Relaxed structures from a DFT study of F on N's site next to F on N's site in GaN (P63mc)

They can include metastable forms and reference structures, such as a clean host or a free molecule. Learned potentials proposed many of the starting structures, and made any amorphous part.

A periodic cell (F2Ga78N76), relaxed in DD-r2SCAN (18.4% exact exchange):
156
Lattice="11.0986 -2.7462 5.1569 -1.5855 -8.2385 10.3138 6.342 -5.4924 -10.3138" pbc="T T T"
N 7.939 -6.405 -8.367
Ga 6.349 -7.318 -7.74
N 6.339 -7.31 -5.799
N 9.524 -7.315 -5.818
N 12.676 -7.332 -5.802
N 4.752 -4.57 -5.779
Ga 6.355 -9.133 -5.157
Ga 4.753 -6.401 -5.153
Ga 7.932 -6.418 -5.197
Ga 11.099 -6.407 -5.161
Ga 9.51 -9.133 -5.14
N 6.336 -9.151 -3.219
N 15.856 -9.154 -3.202
N 9.499 -9.118 -3.193
N 12.678 -9.145 -3.21
N 4.751 -6.402 -3.211
N 7.905 -6.395 -3.242
N 11.08 -6.392 -3.206
N 3.178 -3.661 -3.21
N 6.333 -3.597 -3.152
Ga 7.967 -4.525 -2.889
Ga 4.755 -10.073 -2.577
Ga 7.92 -10.054 -2.568
Ga 14.263 -10.064 -2.578
Ga 11.087 -10.048 -2.574
Ga 6.326 -7.326 -2.572
Ga 12.668 -7.316 -2.575
Ga 15.847 -7.326 -2.571
Ga 9.484 -7.286 -2.539
Ga 4.759 -4.576 -2.549
F 8.73 -4.646 -1.147
N 6.34 -12.817 -0.632
N 4.73 -10.113 -0.637
N 7.921 -10.074 -0.626
N 14.263 -10.058 -0.632
N 11.085 -10.045 -0.632
N 3.125 -7.365 -0.644
N 6.267 -7.43 -0.647
N 9.43 -7.266 -0.59
N 12.661 -7.31 -0.63
N 4.702 -4.632 -0.619
N 11.209 -4.551 -0.633
N 3.19 -1.831 -0.641
Ga 4.744 -11.928 0
Ga 7.925 -11.903 0.006
Ga 11.086 -11.888 -0.016
Ga 14.278 -11.887 -0.002
Ga 6.315 -9.211 0.003
Ga 9.489 -9.122 0.003
Ga 12.672 -9.142 0
Ga 4.702 -6.489 -0.005
Ga 11.067 -6.388 0.007
Ga 14.258 -6.406 0.005
Ga 3.18 -3.657 0.007
Ga 1.614 -0.914 -0.001
Ga 7.757 -6.394 0.101
Ga 6.423 -4.344 0.221
N 4.748 -11.914 1.948
N 11.108 -11.906 1.925
N 14.268 -11.909 1.939
N 3.169 -9.165 1.938
N 6.33 -9.177 1.948
N 9.521 -9.168 1.945
N 12.682 -9.153 1.943
N 1.59 -6.402 1.94
N 9.504 -3.683 1.919
N 7.928 -11.908 1.954
N 4.753 -6.432 1.952
N 11.101 -6.41 1.952
N 3.171 -3.669 1.951
N 7.937 -6.483 2.06
N 6.316 -3.724 2.054
Ga 9.53 -12.849 2.522
Ga 3.202 -1.829 2.537
Ga 6.338 -12.815 2.583
Ga 12.68 -12.828 2.563
Ga 4.751 -10.082 2.577
Ga 7.929 -10.066 2.569
Ga 11.101 -10.081 2.569
Ga 14.261 -10.075 2.571
Ga 6.326 -7.361 2.623
Ga 9.534 -7.352 2.608
Ga 3.164 -7.335 2.577
Ga 12.691 -7.323 2.582
Ga 1.587 -4.571 2.58
Ga 4.719 -4.608 2.634
Ga 7.931 -4.629 2.622
Ga 11.111 -4.587 2.587
Ga 6.332 -1.871 2.551
N 14.258 -15.583 4.514
N 6.334 -12.796 4.547
N 9.531 -12.832 4.474
N 12.675 -12.843 4.506
N 1.621 -10.076 4.51
N 4.759 -10.063 4.522
N 11.094 -10.078 4.514
N 7.927 -10.038 4.51
N 3.178 -7.316 4.518
N 9.532 -7.324 4.55
N 12.685 -7.323 4.525
N 1.593 -4.559 4.524
N 11.11 -4.571 4.527
N 6.331 -7.337 4.566
N 4.74 -4.585 4.566
N 7.939 -4.588 4.556
Ga 7.973 -11.874 5.071
Ga 11.102 -11.909 5.136
Ga 14.252 -11.933 5.15
Ga 3.183 -9.144 5.149
Ga 12.672 -14.666 5.151
Ga 4.729 -11.867 5.17
Ga 6.331 -9.167 5.191
Ga 9.524 -9.152 5.155
Ga 12.672 -9.154 5.152
Ga 1.609 -6.387 5.156
Ga 4.753 -6.412 5.183
Ga 7.933 -6.424 5.166
Ga 11.111 -6.405 5.163
Ga 6.341 -3.666 5.156
Ga 9.52 -3.673 5.171
N 7.991 -11.844 6.997
N 12.676 -14.655 7.098
N 11.114 -11.895 7.082
N 3.132 -9.119 7.071
N 9.531 -9.136 7.095
N 1.576 -6.384 7.096
N 4.75 -6.394 7.121
N 7.925 -6.407 7.113
N 11.106 -6.397 7.104
N 6.315 -9.162 7.151
Ga 9.53 -12.796 7.726
Ga 12.686 -12.823 7.726
Ga 1.582 -10.067 7.735
Ga 11.11 -10.066 7.727
Ga 7.946 -10.044 7.708
Ga 0.006 -7.317 7.74
Ga 3.153 -7.298 7.735
Ga 6.336 -7.315 7.738
Ga 9.522 -7.308 7.73
Ga 4.68 -9.979 7.893
N 11.139 -10.055 9.673
N 8.029 -9.999 9.654
N 3.155 -7.288 9.669
N 6.345 -7.323 9.682
N 9.531 -7.287 9.674
F 5.753 -11.036 9.942
Ga 3.305 -9.185 10.158
Ga 11.179 -11.884 10.319
Ga 8.158 -11.763 10.344
Ga 6.415 -9.145 10.316
Ga 9.589 -9.099 10.31
N 3.206 -9.18 12.167
N 6.337 -9.178 12.233
N 11.098 -11.892 12.261
N 9.514 -9.159 12.253
Ga 7.927 -10.079 12.891

A periodic cell (F2Ga78N76, charge +4), relaxed in r2SCAN:
156
Lattice="11.1433 -2.7573 5.1844 -1.5919 -8.2718 10.3687 6.3676 -5.5145 -10.3687" pbc="T T T"
N 7.964 -6.443 -8.408
Ga 6.362 -7.36 -7.786
N 6.36 -7.357 -5.826
N 9.556 -7.359 -5.819
N 12.733 -7.355 -5.818
N 4.757 -4.607 -5.825
Ga 6.368 -9.198 -5.187
Ga 4.77 -6.454 -5.203
Ga 7.955 -6.478 -5.233
Ga 11.145 -6.435 -5.187
N 6.36 -9.196 -3.23
N 9.548 -9.204 -3.234
N 12.734 -9.192 -3.233
N 15.915 -9.201 -3.237
N 7.94 -6.471 -3.233
N 4.776 -6.445 -3.239
N 11.132 -6.428 -3.228
N 3.179 -3.665 -3.24
F 6.439 -3.719 -3.113
Ga 8.148 -4.704 -2.796
Ga 4.77 -10.119 -2.587
Ga 7.953 -10.114 -2.594
Ga 11.149 -10.114 -2.598
Ga 14.323 -10.109 -2.593
Ga 6.34 -7.386 -2.59
Ga 9.581 -7.395 -2.603
Ga 12.732 -7.36 -2.596
Ga 15.885 -7.372 -2.64
Ga 4.542 -4.73 -2.52
F 7.912 -4.569 -0.764
N 9.56 -7.352 -0.651
N 6.366 -12.866 -0.625
N 4.765 -10.119 -0.632
N 7.961 -10.105 -0.64
N 11.154 -10.115 -0.647
N 14.324 -10.11 -0.64
N 6.352 -7.355 -0.643
N 12.729 -7.35 -0.64
N 3.186 -7.349 -0.643
N 4.767 -4.608 -0.642
N 11.149 -4.601 -0.648
N 3.186 -1.839 -0.631
Ga 4.773 -11.955 0.014
Ga 7.958 -11.943 0
Ga 11.151 -11.947 0.003
Ga 14.328 -11.945 -0.001
Ga 6.352 -9.235 -0.001
Ga 9.573 -9.233 0.002
Ga 12.737 -9.193 -0.003
Ga 4.759 -6.464 0.038
Ga 11.152 -6.44 0.012
Ga 14.311 -6.428 -0.016
Ga 3.124 -3.663 0.027
Ga 1.582 -0.916 0.007
Ga 7.957 -6.719 0.094
Ga 6.147 -3.55 0.079
N 3.179 -9.181 1.95
N 6.376 -9.179 1.948
N 9.554 -9.184 1.947
N 6.366 -3.676 1.94
N 9.554 -14.707 1.959
N 14.327 -11.96 1.951
N 4.777 -11.948 1.997
N 7.97 -11.944 1.957
N 11.147 -11.947 1.95
N 12.736 -9.189 1.95
N 1.591 -6.429 1.952
N 4.774 -6.434 1.965
N 7.958 -6.431 1.952
N 11.135 -6.427 1.951
N 3.188 -3.68 1.958
N 9.553 -3.673 1.958
Ga 4.774 -10.073 2.549
Ga 6.399 -12.883 2.552
Ga 9.565 -12.862 2.593
Ga 12.731 -12.861 2.6
Ga 7.967 -10.102 2.585
Ga 11.143 -10.112 2.594
Ga 14.295 -10.146 2.593
Ga 6.349 -7.354 2.617
Ga 9.567 -7.361 2.615
Ga 12.697 -7.363 2.593
Ga 3.169 -7.347 2.599
Ga 1.586 -4.598 2.599
Ga 4.759 -4.608 2.617
Ga 7.959 -4.593 2.588
Ga 11.159 -4.605 2.619
Ga 3.189 -1.845 2.598
Ga 6.369 -1.819 2.618
N 9.559 -12.869 4.548
N 12.734 -12.867 4.546
N 1.6 -10.114 4.542
N 4.78 -10.089 4.545
N 7.964 -10.098 4.542
N 11.144 -10.107 4.543
N 3.183 -7.352 4.55
N 12.729 -7.355 4.538
N 9.549 -7.349 4.548
N 1.591 -4.595 4.548
N 4.78 -4.597 4.55
N 7.956 -4.594 4.523
N 14.325 -15.626 4.565
N 6.387 -12.877 4.576
N 6.368 -7.351 4.552
N 11.143 -4.596 4.552
Ga 4.768 -11.945 4.8
Ga 7.998 -11.922 5.137
Ga 12.728 -14.7 5.185
Ga 11.152 -11.941 5.18
Ga 14.317 -11.949 5.182
Ga 3.175 -9.179 5.17
Ga 6.385 -9.18 5.172
Ga 9.563 -9.183 5.184
Ga 12.729 -9.194 5.188
Ga 1.591 -6.429 5.183
Ga 4.773 -6.433 5.188
Ga 7.961 -6.427 5.182
Ga 11.136 -6.434 5.193
Ga 3.184 -3.689 5.182
Ga 6.369 -3.678 5.188
Ga 9.545 -3.684 5.181
N 12.722 -14.701 7.137
N 7.982 -11.914 7.136
N 11.15 -11.939 7.135
N 3.171 -9.195 7.131
N 6.378 -9.19 7.132
N 9.553 -9.186 7.137
N 1.578 -6.434 7.136
N 4.774 -6.441 7.138
N 7.966 -6.428 7.131
N 11.147 -6.434 7.137
Ga 9.603 -12.873 7.767
Ga 12.74 -12.864 7.767
Ga 1.579 -10.102 7.795
Ga 7.979 -10.071 7.783
Ga 11.148 -10.101 7.776
Ga -0.005 -7.351 7.788
Ga 3.165 -7.313 7.775
Ga 6.385 -7.31 7.777
Ga 9.557 -7.343 7.772
Ga 4.775 -9.84 7.852
N 4.782 -10.096 9.73
N 7.956 -10.095 9.729
N 11.14 -10.11 9.73
N 6.37 -7.359 9.726
N 3.186 -7.345 9.724
N 9.549 -7.343 9.725
Ga 11.185 -11.937 10.374
Ga 6.388 -9.165 10.41
Ga 9.583 -9.152 10.377
Ga 3.141 -9.147 10.395
Ga 8.208 -11.801 10.468
N 11.143 -11.951 12.323
N 6.367 -9.194 12.337
N 9.547 -9.198 12.324
Ga 7.959 -10.086 12.996

A periodic cell (F2Ga78N76, charge +2), relaxed in r2SCAN:
156
Lattice="11.1433 -2.7573 5.1844 -1.5919 -8.2718 10.3687 6.3676 -5.5145 -10.3687" pbc="T T T"
N 7.956 -6.433 -8.413
Ga 6.364 -7.347 -7.78
N 9.553 -7.355 -5.821
N 12.739 -7.356 -5.822
N 6.374 -7.337 -5.823
N 4.77 -4.597 -5.834
Ga 6.391 -9.156 -5.174
Ga 4.78 -6.428 -5.183
Ga 7.968 -6.439 -5.202
Ga 11.146 -6.441 -5.183
N 6.339 -3.649 -3.263
N 6.371 -9.172 -3.222
N 9.546 -9.194 -3.234
N 12.733 -9.197 -3.229
N 15.916 -9.193 -3.237
N 4.788 -6.428 -3.226
N 7.975 -6.413 -3.211
N 11.146 -6.443 -3.234
N 3.18 -3.673 -3.232
Ga 7.957 -4.548 -2.855
Ga 4.779 -10.089 -2.572
Ga 7.957 -10.105 -2.584
Ga 11.14 -10.107 -2.59
Ga 14.328 -10.108 -2.594
Ga 9.569 -7.369 -2.572
Ga 12.746 -7.361 -2.602
Ga 15.912 -7.358 -2.602
Ga 6.377 -7.335 -2.566
Ga 4.766 -4.594 -2.612
F 8.002 -3.516 -1.055
N 12.773 -7.38 -0.65
N 4.802 -4.579 -0.652
N 6.356 -12.867 -0.636
N 4.787 -10.097 -0.632
N 7.953 -10.108 -0.634
N 11.164 -10.121 -0.64
N 14.344 -10.115 -0.64
N 9.6 -7.442 -0.636
N 3.212 -7.338 -0.633
N 6.421 -7.312 -0.616
N 11.129 -4.637 -0.649
N 3.155 -1.834 -0.643
Ga 4.766 -11.944 -0.006
Ga 7.932 -11.929 0.01
Ga 11.127 -11.925 0.001
Ga 14.336 -11.932 0.012
Ga 3.193 -9.181 0.004
Ga 6.382 -9.17 0.011
Ga 9.563 -9.237 0.013
Ga 12.753 -9.208 0.001
Ga 11.187 -6.522 -0.009
Ga 4.81 -6.428 0.015
Ga 14.331 -6.43 -0.004
Ga 3.162 -3.669 0
Ga 1.565 -0.916 0.004
Ga 8.049 -6.437 0.06
Ga 9.394 -4.382 0.136
Ga 6.201 -3.517 0.056
N 4.768 -11.952 1.949
N 11.143 -6.448 1.948
N 3.187 -3.677 1.949
N 6.377 -3.676 1.945
N 9.525 -3.711 1.941
N 9.544 -14.707 1.957
N 11.153 -11.96 1.95
N 7.956 -11.949 1.966
N 14.333 -11.945 1.957
N 3.177 -9.188 1.952
N 6.362 -9.2 1.962
N 9.561 -9.214 1.968
N 12.745 -9.198 1.955
N 7.951 -6.492 2.037
N 1.591 -6.432 1.955
N 4.779 -6.435 1.961
Ga 6.359 -12.867 2.586
Ga 9.556 -12.866 2.587
Ga 12.748 -12.852 2.606
Ga 4.765 -10.112 2.578
Ga 7.958 -10.107 2.593
Ga 11.157 -10.12 2.596
Ga 14.338 -10.103 2.599
Ga 3.183 -7.352 2.588
Ga 6.354 -7.375 2.619
Ga 9.562 -7.38 2.614
Ga 12.738 -7.361 2.591
Ga 1.592 -4.595 2.594
Ga 4.763 -4.608 2.602
Ga 7.941 -4.642 2.63
Ga 11.146 -4.613 2.605
Ga 3.176 -1.84 2.596
Ga 6.356 -1.833 2.616
N 14.326 -15.63 4.512
N 9.572 -12.877 4.535
N 12.748 -12.867 4.545
N 1.567 -10.106 4.545
N 4.757 -10.098 4.535
N 12.74 -7.356 4.544
N 3.179 -7.349 4.541
N 1.588 -4.595 4.547
N 4.775 -4.594 4.545
N 11.13 -4.6 4.546
N 6.367 -12.86 4.557
N 7.961 -10.096 4.562
N 11.161 -10.117 4.55
N 6.354 -7.354 4.572
N 9.564 -7.354 4.565
N 7.948 -4.601 4.563
Ga 7.99 -11.951 5.112
Ga 4.749 -11.932 5.137
Ga 12.744 -14.708 5.178
Ga 11.156 -11.954 5.186
Ga 3.159 -9.184 5.176
Ga 6.342 -9.186 5.163
Ga 9.58 -9.185 5.164
Ga 12.753 -9.192 5.186
Ga 1.608 -6.431 5.185
Ga 4.766 -6.43 5.191
Ga 7.959 -6.443 5.187
Ga 11.149 -6.434 5.192
Ga 3.184 -3.679 5.188
Ga 6.363 -3.68 5.196
Ga 9.543 -3.676 5.182
N 12.736 -14.706 7.127
N 11.141 -11.953 7.14
N 7.998 -11.942 7.096
N 3.16 -9.176 7.131
N 9.564 -9.183 7.146
N 1.573 -6.429 7.134
N 4.765 -6.433 7.142
N 7.96 -6.438 7.143
N 11.148 -6.43 7.143
N 6.349 -9.19 7.152
Ga 7.961 -10.097 7.539
Ga 9.569 -12.889 7.773
Ga 12.736 -12.872 7.775
Ga 1.576 -10.108 7.77
Ga 4.737 -10.088 7.763
Ga 11.157 -10.12 7.767
Ga 0.002 -7.362 7.79
Ga 3.167 -7.339 7.776
Ga 6.362 -7.331 7.764
Ga 9.557 -7.334 7.771
N 11.132 -10.122 9.722
N 4.685 -10.011 9.728
F 7.991 -9.851 9.672
N 3.16 -7.314 9.731
N 6.372 -7.329 9.72
N 9.563 -7.326 9.728
Ga 11.107 -11.962 10.378
Ga 3.088 -9.123 10.381
Ga 6.172 -9.06 10.428
Ga 9.728 -9.074 10.431
N 11.123 -11.949 12.323
N 6.368 -9.196 12.307
N 9.544 -9.188 12.316
Ga 7.957 -10.139 12.925

A periodic cell (F2Ga78N76), relaxed in r2SCAN:
156
Lattice="11.1433 -2.7573 5.1844 -1.5919 -8.2718 10.3687 6.3676 -5.5145 -10.3687" pbc="T T T"
N 7.971 -6.431 -8.413
Ga 6.375 -7.347 -7.78
N 12.727 -7.361 -5.833
N 6.365 -7.339 -5.831
N 9.562 -7.345 -5.849
N 4.771 -4.588 -5.812
Ga 6.38 -9.17 -5.184
Ga 9.549 -9.17 -5.166
Ga 4.773 -6.427 -5.18
Ga 7.964 -6.444 -5.224
Ga 11.144 -6.433 -5.187
N 7.937 -6.423 -3.26
N 6.362 -9.188 -3.237
N 9.538 -9.155 -3.211
N 12.73 -9.182 -3.228
N 15.92 -9.19 -3.221
N 4.769 -6.428 -3.229
N 11.124 -6.418 -3.223
N 3.191 -3.675 -3.228
N 6.356 -3.611 -3.171
Ga 7.996 -4.544 -2.903
Ga 4.774 -10.113 -2.589
Ga 7.953 -10.095 -2.581
Ga 11.132 -10.089 -2.587
Ga 14.321 -10.104 -2.591
Ga 6.351 -7.356 -2.585
Ga 15.911 -7.355 -2.584
Ga 9.523 -7.316 -2.551
Ga 12.72 -7.345 -2.587
Ga 4.777 -4.595 -2.562
F 8.767 -4.68 -1.149
N 6.292 -7.459 -0.651
N 6.366 -12.869 -0.637
N 4.749 -10.154 -0.641
N 7.953 -10.114 -0.63
N 11.13 -10.085 -0.636
N 14.32 -10.099 -0.636
N 3.136 -7.395 -0.648
N 9.469 -7.297 -0.594
N 12.713 -7.339 -0.634
N 4.719 -4.652 -0.625
N 11.255 -4.569 -0.636
N 3.206 -1.838 -0.644
Ga 4.764 -11.976 0.001
Ga 7.957 -11.951 0.007
Ga 11.13 -11.934 -0.015
Ga 14.336 -11.934 0
Ga 6.341 -9.248 0.004
Ga 9.528 -9.159 0.004
Ga 12.724 -9.178 0.002
Ga 4.719 -6.516 -0.005
Ga 11.111 -6.415 0.008
Ga 14.315 -6.432 0.006
Ga 3.193 -3.672 0.008
Ga 1.622 -0.918 0
Ga 7.79 -6.418 0.1
Ga 6.449 -4.368 0.223
N 11.152 -11.954 1.935
N 14.326 -11.957 1.949
N 3.182 -9.202 1.947
N 1.596 -6.428 1.95
N 9.542 -3.698 1.93
N 4.767 -11.961 1.956
N 7.961 -11.956 1.963
N 6.356 -9.214 1.957
N 9.559 -9.205 1.955
N 12.733 -9.19 1.953
N 4.772 -6.458 1.961
N 11.145 -6.436 1.962
N 3.184 -3.684 1.96
N 7.97 -6.508 2.069
N 6.342 -3.737 2.063
Ga 9.568 -12.9 2.538
Ga 6.364 -12.867 2.597
Ga 12.73 -12.88 2.578
Ga 4.77 -10.122 2.591
Ga 7.961 -10.106 2.584
Ga 11.146 -10.121 2.584
Ga 14.318 -10.116 2.586
Ga 3.177 -7.364 2.592
Ga 6.352 -7.39 2.637
Ga 9.573 -7.382 2.623
Ga 12.742 -7.352 2.597
Ga 1.593 -4.589 2.594
Ga 4.738 -4.626 2.648
Ga 7.962 -4.646 2.636
Ga 11.157 -4.606 2.602
Ga 6.356 -1.877 2.566
Ga 3.215 -1.837 2.552
N 14.316 -15.646 4.537
N 9.569 -12.883 4.498
N 12.726 -12.895 4.529
N 1.628 -10.117 4.534
N 4.779 -10.103 4.544
N 7.959 -10.079 4.533
N 11.139 -10.118 4.538
N 12.737 -7.352 4.549
N 3.191 -7.346 4.542
N 1.6 -4.578 4.548
N 6.36 -12.848 4.569
N 6.357 -7.366 4.589
N 9.57 -7.354 4.573
N 4.76 -4.603 4.589
N 7.972 -4.606 4.579
N 11.157 -4.59 4.55
Ga 8.004 -11.922 5.101
Ga 12.723 -14.725 5.179
Ga 11.147 -11.957 5.165
Ga 14.31 -11.982 5.178
Ga 4.748 -11.916 5.197
Ga 3.196 -9.181 5.178
Ga 6.357 -9.203 5.219
Ga 9.562 -9.188 5.184
Ga 12.723 -9.191 5.181
Ga 1.615 -6.413 5.185
Ga 4.772 -6.437 5.211
Ga 7.965 -6.449 5.194
Ga 11.156 -6.431 5.191
Ga 6.367 -3.681 5.184
Ga 9.559 -3.687 5.199
N 8.022 -11.892 7.036
N 12.728 -14.713 7.135
N 11.158 -11.943 7.12
N 3.146 -9.156 7.11
N 9.569 -9.173 7.133
N 1.582 -6.41 7.133
N 7.958 -6.432 7.149
N 11.151 -6.423 7.141
N 6.342 -9.197 7.186
N 4.77 -6.42 7.157
Ga 12.737 -12.874 7.769
Ga 9.568 -12.848 7.769
Ga 1.589 -10.108 7.779
Ga 7.977 -10.084 7.752
Ga 11.155 -10.106 7.769
Ga 0.006 -7.346 7.782
Ga 3.166 -7.326 7.778
Ga 6.363 -7.343 7.779
Ga 9.56 -7.338 7.772
Ga 4.702 -10.02 7.936
N 11.183 -10.096 9.724
N 8.057 -10.038 9.707
N 3.169 -7.317 9.72
N 6.37 -7.349 9.731
N 9.569 -7.317 9.725
F 5.767 -11.085 9.972
Ga 3.324 -9.221 10.215
Ga 11.225 -11.931 10.376
Ga 8.193 -11.809 10.402
Ga 6.431 -9.179 10.37
Ga 9.625 -9.135 10.366
N 3.218 -9.216 12.233
N 11.144 -11.94 12.326
N 6.362 -9.215 12.298
N 9.553 -9.196 12.318
Ga 7.959 -10.118 12.96
